Relaxed crystal structures

Ba4ScNb3O12 (Im-3m), relaxed in r2SCAN:
{"group": "Im-3m", "cell": {"a": 8.22}, "sites": [["Ba", "8c", 0.25, 0.25, 0.25], ["Sc", "2a", 0, 0, 0], ["Nb", "6b", 0, 0.5, 0.5], ["O", "12d", 0.25, 0, 0.5], ["O", "12e", 0.2572, 0, 0]]}

KBaBiNbO6 (F-43m), relaxed in r2SCAN:
{"group": "F-43m", "cell": {"a": 8.405}, "sites": [["K", "4c", 0.25, 0.25, 0.25], ["Ba", "4d", 0.75, 0.75, 0.75], ["Nb", "4a", 0, 0, 0], ["Bi", "4b", 0.5, 0.5, 0.5], ["O", "24f", 0.2362, 0, 0]]}

KBa3Ti2Nb2O12 (P-4m2), relaxed in r2SCAN:
{"group": "P-4m2", "cell": {"a": 5.688, "c": 8.052}, "sites": [["K", "1a", 0, 0, 0], ["Ba", "1b", 0.5, 0.5, 0], ["Ba", "1c", 0.5, 0.5, 0.5], ["Ba", "1d", 0, 0, 0.5], ["Nb", "2g", 0, 0.5, 0.2446], ["Ti", "2g", 0, 0.5, 0.7513], ["O", "2g", 0, 0.5, -0.0008], ["O", "2g", 0, 0.5, 0.5008], ["O", "8l", 0.2524, 0.2511, 0.2513]]}

Ba2ZrNbO6 (Fm-3m), relaxed in r2SCAN:
{"group": "Fm-3m", "cell": {"a": 8.303}, "sites": [["Ba", "8c", 0.25, 0.25, 0.25], ["Nb", "4a", 0, 0, 0], ["Zr", "4b", 0.5, 0.5, 0.5], ["O", "24e", 0.2452, 0, 0]]}

Ba2HfNbO6 (Fm-3m), relaxed in r2SCAN:
{"group": "Fm-3m", "cell": {"a": 8.275}, "sites": [["Ba", "8c", 0.25, 0.25, 0.25], ["Nb", "4a", 0, 0, 0], ["Hf", "4b", 0.5, 0.5, 0.5], ["O", "24e", 0.2468, 0, 0]]}

KBa3Zr2Nb2O12 (P-4m2), relaxed in r2SCAN:
{"group": "P-4m2", "cell": {"a": 5.841, "c": 8.264}, "sites": [["K", "1a", 0, 0, 0], ["Ba", "1b", 0.5, 0.5, 0], ["Ba", "1c", 0.5, 0.5, 0.5], ["Ba", "1d", 0, 0, 0.5], ["Nb", "2g", 0, 0.5, 0.2475], ["Zr", "2g", 0, 0.5, 0.7527], ["O", "2g", 0, 0.5, 0.0067], ["O", "2g", 0, 0.5, 0.4954], ["O", "8l", 0.2469, 0.2582, 0.2531]]}

BaNb3O6 (P6322), relaxed in r2SCAN:
{"group": "P6_322", "cell": {"a": 5.104, "c": 13.461}, "sites": [["Ba", "2c", "1/3", "2/3", 0.25], ["Nb", "2a", 0, 0, 0], ["Nb", "4f", "1/3", "2/3", 0.996], ["O", "12i", 0.3306, -0.0075, 0.4076]]}
